Relaxed structures from a DFT study of the aqueous equilibrium [Pb(NH2OH)(H2O)5]²⁺ + NH2OH ⇌ [Pb(NH2OH)2(H2O)4]²⁺ + H2O; ligand, in any protonation state: hydroxylamine

They can include metastable forms and fragments. Learned potentials proposed many of the starting structures.

A dissolved species (12 H, 2 N, 5 O and 1 Pb atoms, charge +2, singlet), relaxed in B3LYP-D4 in a continuum of water:
20
pbc="F F F"
Pb 1.384 0.269 -0.305
N -1.831 0.492 -0.153
O -0.76 0.395 0.729
H -2.716 0.579 0.366
H -1.699 1.321 -0.766
N 1.054 -1.958 0.961
O -0.187 -2.009 1.644
H 1.79 -2.093 1.662
H 1.087 -2.767 0.332
O -0.196 2.218 -1.625
O 1.825 0.904 2.174
O -0.228 -1.114 -1.885
H 0.039 3.119 -1.35
H 0.986 1.048 2.643
H -0.038 -2.066 -1.896
H -1.874 -0.337 -0.771
H -0.611 -1.139 1.403
H 2.299 1.748 2.246
H -0.186 -0.836 -2.815
H -0.137 2.228 -2.593

A dissolved species (10 H, 2 N, 4 O and 1 Pb atoms, charge +2, singlet), relaxed in B3LYP-D4 in a continuum of water:
17
pbc="F F F"
Pb 0.448 -1.641 0.217
N 0.904 1.017 -1.659
O -0.102 0.136 -1.272
H 1.332 0.718 -2.548
H 0.519 1.964 -1.795
N -0.927 -0.021 1.613
O -1.477 1.015 0.824
H -0.375 0.416 2.358
H -1.711 -0.509 2.061
O 2.254 0.25 0.671
O -1.906 -2.164 -0.643
H -2.297 -1.402 -1.102
H 3.169 -0.074 0.704
H 2.121 0.742 1.498
H -1.069 0.863 -0.073
H -2.53 -2.37 0.074
H 1.647 1.061 -0.928

A dissolved species (8 H, 2 N, 3 O and 1 Pb atoms, charge +2, singlet), relaxed in B3LYP-D4 in a continuum of water:
14
pbc="F F F"
Pb 0.852 -1.401 -1.437
N 0.944 1.579 -0.069
O 1.375 0.278 0.162
H 1.674 2.135 -0.541
H 0.092 1.582 -0.665
N -0.322 -1.376 1.533
O -0.278 -2.218 0.425
H -1.283 -1.044 1.706
H 0.002 -1.868 2.378
O -1.008 0.304 -1.717
H 0.717 2.047 0.822
H 0.298 -0.545 1.361
H -1.219 0.511 -2.644
H -1.845 0.016 -1.314

A dissolved species (14 H, 2 N, 6 O and 1 Pb atoms, charge +2, singlet), relaxed in B3LYP-D4 in a continuum of water:
23
pbc="F F F"
Pb -0.978 -0.099 -0.627
N -0.59 1.143 1.634
O -0.21 0.222 2.642
H 0.162 1.832 1.522
H -1.432 1.638 1.949
N 2.113 0.405 -1.36
O 0.961 1.163 -1.174
H 1.935 -0.357 -2.045
H 2.404 -0.05 -0.479
O -2.235 -1.504 1.604
O 0.528 -1.588 -2.561
O -1.799 2.407 -0.896
O 0.986 -1.304 0.652
H -1.068 2.947 -1.239
H -1.595 -1.186 2.269
H 0.82 -1.043 1.58
H 0.14 -1.556 -3.45
H -0.024 0.712 3.463
H 0.903 -2.27 0.632
H 0.654 -2.532 -2.376
H -2.063 -2.455 1.532
H -2.494 2.476 -1.571
H 2.883 0.998 -1.7

A dissolved species with 12 outer waters (36 H, 2 N, 17 O and 1 Pb atoms, charge +2, singlet), relaxed in B3LYP-D4 in a continuum of water:
56
pbc="F F F"
Pb 1.811 0.62 -1.577
N -1.436 0.454 -1.955
O -0.488 0.125 -0.988
H -2.371 0.569 -1.5
H -1.15 1.351 -2.4
N 1.651 -1.839 -0.575
O 0.301 -2.291 -0.482
H 2.043 -1.832 0.378
H 2.152 -2.543 -1.124
O 0.243 2.632 -2.241
O 2.051 1.202 0.883
O 0.786 -0.51 -3.757
H -0.065 3.146 -1.444
H 2.284 0.375 1.384
H 0.463 -1.435 -3.605
H -1.498 -0.275 -2.68
H -0.218 -1.458 -0.691
H 1.275 1.595 1.352
H 1.469 -0.582 -4.441
H 0.675 3.268 -2.858
O -3.695 0.836 -0.261
H -3.178 0.501 0.511
H -4.531 0.347 -0.27
O 2.714 -1.122 2.102
H 3.636 -1.142 2.444
H 2.129 -1.36 2.861
O -0.882 -2.42 2.085
H -1.514 -3.174 2.162
H -0.416 -2.531 1.228
O -3.472 3.585 -0.394
H -3.627 2.612 -0.365
H -3.771 3.861 -1.274
O -2.675 -4.484 2.42
H -2.319 -5.354 2.179
H -3.473 -4.391 1.875
O -1.681 0.145 1.441
H -1.512 -0.759 1.795
H -1.194 0.149 0.577
O -0.734 3.891 -0.07
H -1.71 3.811 -0.186
H -0.533 3.367 0.738
O -0.157 2.258 2.114
H -0.772 1.481 2.057
H -0.134 2.528 3.044
O 0.878 -1.77 4.046
H 0.204 -2.084 3.392
H 1.117 -2.556 4.561
O 5.331 -1.141 3.052
H 5.902 -1.778 2.595
H 5.769 -0.285 2.919
O 1.529 4.298 -4.014
H 1.977 5.041 -3.578
H 0.928 4.719 -4.65
O -0.25 -2.965 -3.153
H -0.088 -2.945 -2.185
H 0.227 -3.744 -3.477

A dissolved species with 12 outer waters (34 H, 2 N, 16 O and 1 Pb atoms, charge +2, singlet), relaxed in B3LYP-D4 in a continuum of water:
53
pbc="F F F"
Pb -0.559 -2.202 0.433
N 0.551 0.514 -1.065
O -0.679 -0.066 -0.733
H 0.814 0.219 -2.027
H 0.493 1.554 -0.993
N -1.343 -0.421 2.153
O -1.748 0.773 1.487
H -0.574 -0.176 2.791
H -2.15 -0.732 2.711
O 1.635 -0.97 0.99
O -2.999 -2.135 -0.554
H -2.871 -1.763 -1.454
H 2.396 -1.56 0.775
H 1.673 -0.694 1.941
H -1.37 0.651 0.563
H -3.529 -1.453 -0.077
H 1.266 0.177 -0.386
O -0.501 3.211 2.055
H -0.952 2.341 1.987
H 0.335 3.03 2.54
O 0.632 -0.907 -3.538
H 1.024 -0.911 -4.443
H -0.343 -0.887 -3.639
O -4.308 -0.168 0.892
H -5.012 0.391 0.53
H -3.534 0.419 1.038
O -3.977 -1.493 3.315
H -4.368 -1.012 4.059
H -4.299 -1.024 2.515
O 0.593 3.254 -0.422
H 0.395 4.054 -0.931
H 0.124 3.344 0.452
O 3.35 -2.75 -0.136
H 4.114 -2.384 -0.606
H 2.638 -2.826 -0.816
O 1.083 -2.826 -1.701
H 0.82 -3.686 -2.064
H 0.957 -2.173 -2.441
O 1.36 -0.027 3.499
H 1.798 -0.424 4.266
H 1.65 0.919 3.479
O 2.006 2.581 3.117
H 2.495 2.581 2.253
H 2.53 3.12 3.729
O 3.059 2.49 0.61
H 2.248 2.799 0.142
H 3.136 1.551 0.378
O 1.755 -0.909 -6.05
H 2.567 -0.379 -6.098
H 2.026 -1.794 -6.342
O -2.108 -0.774 -2.87
H -2.679 -0.071 -3.213
H -1.616 -0.373 -2.102

A dissolved species with 12 outer waters (40 H, 2 N, 19 O and 1 Pb atoms, charge +2, singlet), relaxed in B3LYP-D4 in a continuum of water:
62
pbc="F F F"
Pb -0.036 0.472 -0.678
N -3.237 0.49 0.015
O -2.125 -0.105 0.604
H -4.094 0.277 0.543
H -3.071 1.519 -0.029
N -0.212 -2.081 -0.36
O -1.481 -2.535 0.096
H 0.49 -2.423 0.302
H -0.031 -2.558 -1.249
O -1.7 2.723 -0.23
O 0.971 0.66 1.715
O -1.948 -0.047 -2.414
H -1.381 3.12 0.616
H 0.178 0.705 2.314
H -2.081 -0.994 -2.653
H -3.328 0.168 -0.965
H -1.944 -1.669 0.338
H 1.34 1.579 1.682
H -1.725 0.459 -3.226
H -1.359 3.262 -0.977
O 2.536 -0.892 -0.931
H 2.537 -1.848 -1.174
H 2.842 -0.891 0.003
O 1.912 3.43 -1.294
H 2.323 2.642 -1.725
H 1.045 3.55 -1.741
O 2.001 -3.69 1.569
H 2.349 -2.792 1.776
H 1.104 -3.721 1.966
O 1.778 3.223 1.376
H 1.848 3.323 0.384
H 2.583 3.61 1.749
O 2.449 -3.666 -1.173
H 2.298 -3.788 -0.204
H 3.299 -4.093 -1.354
O -0.67 -3.581 2.544
H -1.064 -4.436 2.775
H -1.112 -3.307 1.707
O -1.372 0.745 3.038
H -1.336 -0.059 3.61
H -1.778 0.437 2.186
O -0.842 3.495 2.275
H 0.117 3.481 2.06
H -1.013 2.629 2.696
O 3.049 1.238 -2.529
H 2.947 0.431 -1.966
H 4.003 1.335 -2.667
O -0.584 3.761 -2.52
H -0.746 4.624 -2.929
H -0.773 3.092 -3.219
O -1.168 -1.62 4.46
H -0.974 -2.329 3.801
H -0.401 -1.611 5.051
O 2.969 -1.109 1.821
H 3.703 -0.817 2.381
H 2.242 -0.445 1.943
O -2.431 -2.756 -2.578
H -2.318 -2.859 -1.611
H -3.36 -2.974 -2.748
O -1.126 1.743 -4.361
H -0.329 1.475 -4.848
H -1.761 2 -5.048
